Relaxed structures from a DFT study of the reaction SiHCl3(g) → SiHCl2* + Cl* (dissociative adsorption) at the two atoms of one dimer (bare Si and bare Si) on otherwise H-covered Si(001)-2×1, with one Sn atom in the nearest like top site that isn't bonded to the site

They can include metastable forms and reference structures, such as a clean host or a free molecule. Learned potentials proposed many of the starting structures, and made any amorphous part.

A slab (Cl3H47Si112Sn), relaxed in r2SCAN+rVV10 with the first 64 atoms held:
163
Lattice="15.3748 0 0 0 15.3748 0 0 0 27.5" pbc="T T F"
H 1.922 0.789 6
H 5.766 0.789 6
H 9.609 0.789 6
H 13.453 0.789 6
H 1.922 3.055 6
H 5.766 3.055 6
H 9.609 3.055 6
H 13.453 3.055 6
H 1.922 4.633 6
H 5.766 4.633 6
H 9.609 4.633 6
H 13.453 4.633 6
H 1.922 6.899 6
H 5.766 6.899 6
H 9.609 6.899 6
H 13.453 6.899 6
H 1.922 8.476 6
H 5.766 8.476 6
H 9.609 8.476 6
H 13.453 8.476 6
H 1.922 10.742 6
H 5.766 10.742 6
H 9.609 10.742 6
H 13.453 10.742 6
H 1.922 12.32 6
H 5.766 12.32 6
H 9.609 12.32 6
H 13.453 12.32 6
H 1.922 14.586 6
H 5.766 14.586 6
H 9.609 14.586 6
H 13.453 14.586 6
Si 1.922 1.922 6.968
Si 5.766 1.922 6.968
Si 9.609 1.922 6.968
Si 13.453 1.922 6.968
Si 1.922 5.766 6.968
Si 5.766 5.766 6.968
Si 9.609 5.766 6.968
Si 13.453 5.766 6.968
Si 1.922 9.609 6.968
Si 5.766 9.609 6.968
Si 9.609 9.609 6.968
Si 13.453 9.609 6.968
Si 1.922 13.453 6.968
Si 5.766 13.453 6.968
Si 9.609 13.453 6.968
Si 13.453 13.453 6.968
Si 0 1.922 8.327
Si 3.844 1.922 8.327
Si 7.687 1.922 8.327
Si 11.531 1.922 8.327
Si 0 5.766 8.327
Si 3.844 5.766 8.327
Si 7.687 5.766 8.327
Si 11.531 5.766 8.327
Si 0 9.609 8.327
Si 3.844 9.609 8.327
Si 7.687 9.609 8.327
Si 11.531 9.609 8.327
Si 0 13.453 8.327
Si 3.844 13.453 8.327
Si 7.687 13.453 8.327
Si 11.531 13.453 8.327
Si 7.661 0.002 9.688
Si 11.566 0.001 9.683
Si 15.347 -0.001 9.68
Si 3.876 3.844 9.688
Si 7.65 3.842 9.682
Si 11.561 3.841 9.685
Si 15.338 3.845 9.687
Si 3.874 7.69 9.682
Si 7.668 7.687 9.692
Si 11.567 7.688 9.686
Si 15.344 7.689 9.683
Si 3.871 11.53 9.683
Si 7.645 11.532 9.677
Si 11.564 11.53 9.68
Si 15.336 11.53 9.686
Si 3.875 15.373 9.681
Si 9.6 11.535 10.938
Si 1.924 0 10.959
Si 9.618 0.009 10.967
Si 1.92 3.846 10.96
Si 9.601 3.827 10.954
Si 1.922 7.689 10.96
Si 9.623 7.675 10.98
Si 1.918 11.532 10.959
Si 5.767 3.844 11.133
Si 13.448 3.847 11.132
Si 5.766 7.695 11.116
Si 13.459 7.693 11.124
Si 5.759 11.533 11.123
Si 13.447 11.526 11.131
Si 5.764 15.371 11.119
Si 13.461 15.37 11.116
Si 1.921 1.923 12.274
Si 9.61 1.926 12.299
Si 9.643 5.734 12.288
Si 1.922 5.767 12.278
Si 1.917 9.611 12.276
Si 9.642 9.621 12.276
Si 9.62 13.449 12.259
Si 1.923 13.453 12.275
Si 5.756 1.911 12.526
Si 13.46 1.911 12.516
Si 5.748 5.785 12.52
Si 13.446 5.778 12.528
Si 5.755 9.61 12.527
Si 13.438 9.607 12.539
Si 5.764 13.451 12.526
Si 13.458 13.453 12.521
Si 7.778 5.812 13.744
Si 7.807 13.436 13.744
Si 7.776 1.845 13.767
Si 0.109 1.921 13.766
Si 3.731 1.921 13.77
Si 11.446 1.918 13.771
Si 0.102 5.767 13.762
Si 3.729 5.772 13.781
Si 11.437 5.822 13.801
Si 0.1 9.613 13.765
Si 3.727 9.612 13.776
Si 11.416 9.561 13.807
Si 7.786 9.683 13.774
Si 11.43 13.447 13.758
Si 0.11 13.453 13.767
Si 3.735 13.454 13.771
Si 8.784 7.739 14.531
Si 0.716 0 14.987
Si 3.124 0 14.99
Si 0.713 3.846 14.985
Si 3.124 3.843 14.991
Si 11.052 3.857 15.036
Si 0.692 7.69 14.984
Si 3.096 7.693 14.989
Si 0.713 11.531 14.989
Si 3.122 11.535 14.993
Si 10.853 11.523 14.988
Si 8.448 11.565 14.994
Si 8.413 15.325 14.981
Si 10.822 15.365 14.982
Si 10.99 7.69 15.219
Sn 8.441 3.838 15.251
H 0.18 0 16.381
H 3.661 0.001 16.383
H 0.179 3.844 16.379
H 3.659 3.842 16.386
H 11.721 3.836 16.37
H 0.164 7.688 16.38
H 3.597 7.703 16.393
H 5.942 9.481 16.407
H 0.178 11.532 16.383
H 3.661 11.531 16.387
H 7.874 11.582 16.369
H 11.368 11.552 16.39
H 7.872 15.324 16.373
H 11.352 15.353 16.378
H 7.769 3.865 16.829
Cl 6.385 6.747 17.196
Si 6.257 8.735 17.633
Cl 8.05 9.331 18.369
Cl 4.805 9.045 19.012

A slab (Cl3H47Si112Sn), relaxed in r2SCAN+rVV10 with the first 64 atoms held:
163
Lattice="15.3748 0 0 0 15.3748 0 0 0 27.5" pbc="T T F"
H 1.922 0.789 6
H 5.766 0.789 6
H 9.609 0.789 6
H 13.453 0.789 6
H 1.922 3.055 6
H 5.766 3.055 6
H 9.609 3.055 6
H 13.453 3.055 6
H 1.922 4.633 6
H 5.766 4.633 6
H 9.609 4.633 6
H 13.453 4.633 6
H 1.922 6.899 6
H 5.766 6.899 6
H 9.609 6.899 6
H 13.453 6.899 6
H 1.922 8.476 6
H 5.766 8.476 6
H 9.609 8.476 6
H 13.453 8.476 6
H 1.922 10.742 6
H 5.766 10.742 6
H 9.609 10.742 6
H 13.453 10.742 6
H 1.922 12.32 6
H 5.766 12.32 6
H 9.609 12.32 6
H 13.453 12.32 6
H 1.922 14.586 6
H 5.766 14.586 6
H 9.609 14.586 6
H 13.453 14.586 6
Si 1.922 1.922 6.968
Si 5.766 1.922 6.968
Si 9.609 1.922 6.968
Si 13.453 1.922 6.968
Si 1.922 5.766 6.968
Si 5.766 5.766 6.968
Si 9.609 5.766 6.968
Si 13.453 5.766 6.968
Si 1.922 9.609 6.968
Si 5.766 9.609 6.968
Si 9.609 9.609 6.968
Si 13.453 9.609 6.968
Si 1.922 13.453 6.968
Si 5.766 13.453 6.968
Si 9.609 13.453 6.968
Si 13.453 13.453 6.968
Si 0 1.922 8.327
Si 3.844 1.922 8.327
Si 7.687 1.922 8.327
Si 11.531 1.922 8.327
Si 0 5.766 8.327
Si 3.844 5.766 8.327
Si 7.687 5.766 8.327
Si 11.531 5.766 8.327
Si 0 9.609 8.327
Si 3.844 9.609 8.327
Si 7.687 9.609 8.327
Si 11.531 9.609 8.327
Si 0 13.453 8.327
Si 3.844 13.453 8.327
Si 7.687 13.453 8.327
Si 11.531 13.453 8.327
Si 7.662 0.002 9.689
Si 11.564 0.001 9.685
Si 15.345 -0.001 9.68
Si 3.875 3.843 9.687
Si 7.651 3.842 9.682
Si 11.559 3.842 9.689
Si 15.336 3.845 9.687
Si 3.873 7.69 9.68
Si 7.668 7.686 9.689
Si 11.57 7.687 9.685
Si 15.343 7.689 9.682
Si 3.87 11.531 9.682
Si 7.648 11.533 9.677
Si 11.569 11.531 9.679
Si 15.337 11.529 9.687
Si 3.876 15.373 9.682
Si 9.607 11.541 10.935
Si 1.923 -0.001 10.958
Si 9.615 0.01 10.973
Si 1.918 3.845 10.959
Si 9.599 3.831 10.961
Si 1.922 7.689 10.959
Si 9.623 7.676 10.974
Si 1.919 11.53 10.96
Si 5.767 3.84 11.13
Si 13.447 3.85 11.136
Si 5.765 7.695 11.11
Si 13.461 7.692 11.126
Si 5.76 11.535 11.119
Si 13.45 11.523 11.134
Si 5.765 15.37 11.121
Si 13.459 15.37 11.118
Si 1.92 1.921 12.273
Si 9.607 1.929 12.305
Si 9.641 5.742 12.294
Si 1.919 5.767 12.275
Si 1.922 9.609 12.277
Si 9.651 9.625 12.26
Si 9.617 13.449 12.267
Si 1.923 13.452 12.275
Si 5.756 1.911 12.527
Si 13.458 1.912 12.518
Si 5.745 5.782 12.51
Si 13.446 5.781 12.535
Si 5.755 9.612 12.516
Si 13.441 9.602 12.544
Si 5.765 13.449 12.527
Si 13.457 13.452 12.523
Si 7.769 5.813 13.744
Si 7.795 9.682 13.736
Si 7.773 1.847 13.774
Si 0.108 1.92 13.766
Si 3.729 1.919 13.768
Si 11.444 1.921 13.777
Si 0.107 5.771 13.768
Si 3.73 5.768 13.771
Si 11.433 5.831 13.807
Si 11.414 9.548 13.803
Si 0.108 9.606 13.77
Si 3.734 9.61 13.773
Si 7.803 13.43 13.756
Si 11.429 13.446 13.761
Si 0.11 13.451 13.768
Si 3.735 13.452 13.769
Si 8.756 7.743 14.547
Si 0.716 -0.001 14.987
Si 3.124 -0.001 14.989
Si 0.714 3.845 14.983
Si 3.124 3.842 14.986
Si 11.047 3.863 15.039
Si 0.72 7.688 14.993
Si 3.128 7.689 14.993
Si 0.717 11.529 14.988
Si 3.126 11.532 14.991
Si 8.446 11.545 14.99
Si 10.852 11.515 14.981
Si 8.412 15.325 14.987
Si 10.821 15.365 14.986
Si 10.982 7.691 15.239
Sn 8.435 3.845 15.258
H 0.18 -0.001 16.381
H 3.662 0.001 16.382
H 0.183 3.842 16.379
H 3.66 3.842 16.38
H 11.714 3.844 16.375
H 0.187 7.687 16.387
H 3.67 7.687 16.385
H 0.184 11.532 16.383
H 3.664 11.532 16.384
H 7.876 11.522 16.372
H 11.364 11.539 16.385
H 7.873 15.325 16.38
H 11.35 15.353 16.382
H 7.76 3.891 16.835
Cl 7.191 7.83 17.151
H 9.487 9.561 17.415
Si 8.597 8.803 18.298
Cl 9.633 7.427 19.356
Cl 7.615 10.058 19.552

A slab (Cl3H47Si112Sn), relaxed in r2SCAN+rVV10 with the first 64 atoms held:
163
Lattice="15.3748 0 0 0 15.3748 0 0 0 27.5" pbc="T T F"
H 1.922 0.789 6
H 5.766 0.789 6
H 9.609 0.789 6
H 13.453 0.789 6
H 1.922 3.055 6
H 5.766 3.055 6
H 9.609 3.055 6
H 13.453 3.055 6
H 1.922 4.633 6
H 5.766 4.633 6
H 9.609 4.633 6
H 13.453 4.633 6
H 1.922 6.899 6
H 5.766 6.899 6
H 9.609 6.899 6
H 13.453 6.899 6
H 1.922 8.476 6
H 5.766 8.476 6
H 9.609 8.476 6
H 13.453 8.476 6
H 1.922 10.742 6
H 5.766 10.742 6
H 9.609 10.742 6
H 13.453 10.742 6
H 1.922 12.32 6
H 5.766 12.32 6
H 9.609 12.32 6
H 13.453 12.32 6
H 1.922 14.586 6
H 5.766 14.586 6
H 9.609 14.586 6
H 13.453 14.586 6
Si 1.922 1.922 6.968
Si 5.766 1.922 6.968
Si 9.609 1.922 6.968
Si 13.453 1.922 6.968
Si 1.922 5.766 6.968
Si 5.766 5.766 6.968
Si 9.609 5.766 6.968
Si 13.453 5.766 6.968
Si 1.922 9.609 6.968
Si 5.766 9.609 6.968
Si 9.609 9.609 6.968
Si 13.453 9.609 6.968
Si 1.922 13.453 6.968
Si 5.766 13.453 6.968
Si 9.609 13.453 6.968
Si 13.453 13.453 6.968
Si 0 1.922 8.327
Si 3.844 1.922 8.327
Si 7.687 1.922 8.327
Si 11.531 1.922 8.327
Si 0 5.766 8.327
Si 3.844 5.766 8.327
Si 7.687 5.766 8.327
Si 11.531 5.766 8.327
Si 0 9.609 8.327
Si 3.844 9.609 8.327
Si 7.687 9.609 8.327
Si 11.531 9.609 8.327
Si 0 13.453 8.327
Si 3.844 13.453 8.327
Si 7.687 13.453 8.327
Si 11.531 13.453 8.327
Si 7.66 0.001 9.688
Si 11.564 0 9.685
Si 15.347 -0.001 9.679
Si 3.874 3.844 9.687
Si 7.65 3.842 9.681
Si 11.56 3.843 9.688
Si 15.336 3.845 9.687
Si 3.873 7.69 9.681
Si 7.67 7.686 9.693
Si 11.567 7.687 9.689
Si 15.343 7.689 9.683
Si 3.87 11.532 9.681
Si 7.646 11.534 9.675
Si 11.568 11.531 9.679
Si 15.338 11.53 9.685
Si 3.876 15.373 9.682
Si 9.603 11.54 10.933
Si 1.923 0 10.958
Si 9.613 0.006 10.969
Si 1.918 3.845 10.96
Si 9.599 3.831 10.958
Si 1.921 7.688 10.959
Si 9.623 7.673 10.986
Si 1.918 11.532 10.958
Si 5.767 3.84 11.129
Si 13.448 3.85 11.136
Si 5.767 7.695 11.113
Si 13.46 7.691 11.127
Si 5.759 11.537 11.118
Si 13.451 11.525 11.131
Si 5.765 15.369 11.121
Si 13.46 15.37 11.115
Si 1.919 1.922 12.273
Si 9.604 1.926 12.296
Si 9.639 5.735 12.303
Si 1.917 5.767 12.277
Si 1.921 9.611 12.274
Si 9.641 9.627 12.267
Si 9.616 13.446 12.266
Si 1.923 13.453 12.274
Si 5.753 1.91 12.525
Si 13.461 1.911 12.514
Si 5.745 5.78 12.511
Si 13.45 5.779 12.539
Si 5.754 9.616 12.516
Si 13.447 9.606 12.54
Si 5.766 13.449 12.53
Si 13.459 13.453 12.521
Si 7.772 1.842 13.769
Si 0.108 1.921 13.767
Si 3.728 1.92 13.768
Si 11.443 1.913 13.761
Si 0.107 5.772 13.776
Si 3.729 5.768 13.769
Si 7.762 5.805 13.757
Si 11.439 5.817 13.814
Si 0.11 9.609 13.769
Si 3.732 9.613 13.769
Si 11.419 9.572 13.793
Si 7.783 9.693 13.756
Si 7.806 13.428 13.759
Si 11.43 13.448 13.758
Si 0.111 13.453 13.767
Si 3.734 13.453 13.769
Si 8.754 7.745 14.518
Si 0.716 0 14.988
Si 3.124 -0.001 14.989
Si 0.714 3.845 14.988
Si 3.124 3.843 14.987
Si 11.048 3.842 15.036
Si 0.725 7.693 14.993
Si 3.132 7.691 14.989
Si 0.716 11.531 14.988
Si 3.125 11.534 14.99
Si 10.857 11.524 14.989
Si 8.453 11.552 15.006
Si 8.414 15.325 14.985
Si 10.823 15.366 14.982
Si 10.956 7.705 15.184
Sn 8.437 3.83 15.261
H 0.179 -0.001 16.381
H 3.662 0.001 16.382
H 0.186 3.837 16.384
H 3.663 3.844 16.379
H 11.721 3.775 16.366
H 0.206 7.705 16.391
H 3.674 7.691 16.38
H 0.182 11.533 16.382
H 3.663 11.532 16.382
H 7.891 11.53 16.388
H 11.381 11.544 16.387
H 7.876 15.33 16.378
H 11.356 15.361 16.376
H 7.773 3.872 16.843
H 10.506 5.764 17.674
Cl 13.381 6.055 17.756
Si 11.545 6.16 18.628
Cl 11.203 8.045 19.296
Cl 11.504 4.873 20.204
